Relaxed crystal structures

TlV2O4(IO3)3 (Ima2), relaxed in r2SCAN+rVV10:
{"group": "Ima2", "cell": {"a": 13.791, "b": 10.172, "c": 7.926}, "sites": [["Tl", "4b", 0.25, 0.1083, 0], ["V", "8c", 0.1289, 0.0177, 0.4775], ["I", "4b", 0.25, 0.7268, 0.2306], ["I", "8c", 0.0093, 0.2492, 0.2421], ["O", "4a", 0, 0, 0.5265], ["O", "4b", 0.25, 0.5175, 0.8956], ["O", "4b", 0.25, 0.6586, 0.4403], ["O", "8c", 0.0341, 0.155, 0.9267], ["O", "8c", 0.0977, 0.6557, 0.8114], ["O", "8c", 0.1004, 0.1143, 0.2741], ["O", "8c", 0.153, 0.1405, 0.6002], ["O", "8c", 0.1501, 0.6199, 0.1501]]}

Ga(IO3)3 (P63), relaxed in r2SCAN+rVV10:
{"group": "P6_3", "cell": {"a": 9.301, "c": 4.799}, "sites": [["Ga", "2b", "1/3", "2/3", 0.084], ["I", "6c", 0.9879, 0.3103, -0.0204], ["O", "6c", 0.0265, 0.212, 0.6883], ["O", "6c", 0.1278, 0.531, 0.8697], ["O", "6c", 0.7897, 0.2695, 0.8423]]}

Al(IO3)3 (P63), relaxed in r2SCAN+rVV10:
{"group": "P6_3", "cell": {"a": 8.993, "c": 5.096}, "sites": [["Al", "2b", "1/3", "2/3", 0], ["I", "6c", 0.0207, 0.3333, 0.3634], ["O", "6c", 0.0415, 0.2158, 0.0951], ["O", "6c", 0.1314, 0.5496, 0.2097], ["O", "6c", 0.8056, 0.2887, 0.2724]]}

I2O5 (Fdd2), relaxed in r2SCAN+rVV10:
{"group": "Fdd2", "cell": {"a": 7.956, "b": 11.436, "c": 9.578}, "sites": [["I", "16b", 0.2248, 0.0087, 0.103], ["O", "8a", 0, 0, 0.023], ["O", "16b", 0.2758, 0.1308, -0.0037], ["O", "16b", 0.2863, -0.1085, -0.0098]]}

Co(IO3)3 (P63), relaxed in r2SCAN+rVV10:
{"group": "P6_3", "cell": {"a": 8.816, "c": 5.198}, "sites": [["Co", "2b", "1/3", "2/3", 0], ["I", "6c", 0.0229, 0.3351, 0.3644], ["O", "6c", 0.0448, 0.2154, 0.1012], ["O", "6c", 0.1258, 0.5561, 0.2032], ["O", "6c", 0.7991, 0.2798, 0.2717]]}

Zn(IO3)2 (P21), relaxed in r2SCAN+rVV10:
{"group": "P2_1", "cell": {"a": 10.973, "b": 4.932, "c": 5.485, "beta": 120.46}, "sites": [["Zn", "2a", 0.7553, 0.075, 0.0218], ["I", "2a", 0.0986, 1.0047, 0.3327], ["I", "2a", 0.5695, 0.0153, 0.3306], ["O", "2a", 0.9343, 0.86, 0.2825], ["O", "2a", 0.2222, 0.7957, 0.631], ["O", "2a", 0.1054, 0.8165, 0.0534], ["O", "2a", 0.4208, 0.7975, 0.2586], ["O", "2a", 0.6958, 0.8494, 0.663], ["O", "2a", 0.6249, 0.8356, 0.1114]]}

LiI7O18 (P3), relaxed in r2SCAN+rVV10:
{"group": "P3", "cell": {"a": 9.319, "c": 5.243}, "sites": [["Li", "1c", "2/3", "1/3", 0.6], ["I", "1b", "1/3", "2/3", -0.1053], ["I", "3d", 0.9391, 0.2815, 0.9955], ["I", "3d", 0.0115, 0.6826, 0.4562], ["O", "3d", 0.0383, 0.2064, 0.7921], ["O", "3d", 0.1361, 0.5641, 0.7206], ["O", "3d", 0.7429, 0.1992, 0.8338], ["O", "3d", 0.8846, 0.764, 0.26], ["O", "3d", 0.8825, 0.4694, 0.3713], ["O", "3d", 0.1768, 0.752, 0.2254]]}

LiI7O18 (P3), relaxed in r2SCAN+rVV10:
{"group": "P3", "cell": {"a": 10.016, "c": 4.334}, "sites": [["Li", "1a", 0, 0, 0.505], ["I", "1b", "1/3", "2/3", -0.0412], ["I", "3d", 0.9937, 0.2984, 0.932], ["I", "3d", -0.0275, 0.6434, 0.3925], ["O", "3d", 0.0743, 0.2053, 0.7092], ["O", "3d", 0.1608, 0.5303, 0.7274], ["O", "3d", 0.8519, 0.2809, 0.6588], ["O", "3d", 0.914, 0.7727, 0.1848], ["O", "3d", 0.879, 0.4793, 0.1504], ["O", "3d", 0.1606, 0.7389, 0.2003]]}

NaI7O18 (P3), relaxed in r2SCAN+rVV10:
{"group": "P3", "cell": {"a": 10.285, "c": 4.221}, "sites": [["Na", "1c", "2/3", "1/3", 0.89], ["I", "1b", "1/3", "2/3", 0.9487], ["I", "3d", 0.9953, 0.298, 0.946], ["I", "3d", 0.9759, 0.6587, 0.4003], ["O", "3d", 0.0692, 0.2154, 0.6885], ["O", "3d", 0.1619, 0.5355, 0.7263], ["O", "3d", 0.8496, 0.2836, 0.6851], ["O", "3d", 0.9104, 0.7677, 0.1516], ["O", "3d", 0.879, 0.4838, 0.1961], ["O", "3d", 0.152, 0.7373, 0.1877]]}

KI7O18 (P3), relaxed in r2SCAN+rVV10:
{"group": "P3", "cell": {"a": 10.744, "c": 4.022}, "sites": [["K", "1c", "2/3", "1/3", 0.85], ["I", "1b", "1/3", "2/3", 1.0818], ["I", "3d", 0.0131, 0.2976, 1.0676], ["I", "3d", 0.9617, 0.6603, 0.5154], ["O", "3d", 0.0821, 0.2168, 0.7962], ["O", "3d", 0.175, 0.5308, 0.8543], ["O", "3d", 0.8864, 0.2987, 0.779], ["O", "3d", 0.9034, 0.7682, 0.2475], ["O", "3d", 0.8593, 0.4896, 0.3206], ["O", "3d", 0.1277, 0.7214, 0.2916]]}

Co(IO3)3 (R-3), relaxed in r2SCAN+rVV10:
{"group": "R-3", "cell": {"a": 9.736, "c": 14.647}, "sites": [["Co", "6c", 0, 0, 0.3544], ["I", "18f", 0.3574, 0.0053, 0.4303], ["O", "18f", 0.1728, 1.0086, 0.4255], ["O", "18f", 0.293, 0.8049, 0.3949], ["O", "18f", 0.3585, -0.0365, 0.5508]]}

Co(IO3)3 (R3), relaxed in r2SCAN+rVV10:
{"group": "R3", "cell": {"a": 13.148, "c": 4.542}, "sites": [["Co", "3a", 0, 0, 0], ["I", "9b", 0.1626, 0.9655, 0.5284], ["O", "9b", 0.06, 0.9206, 0.2191], ["O", "9b", 0.1336, 0.0651, 0.7611], ["O", "9b", 0.2987, 0.0864, 0.4052]]}
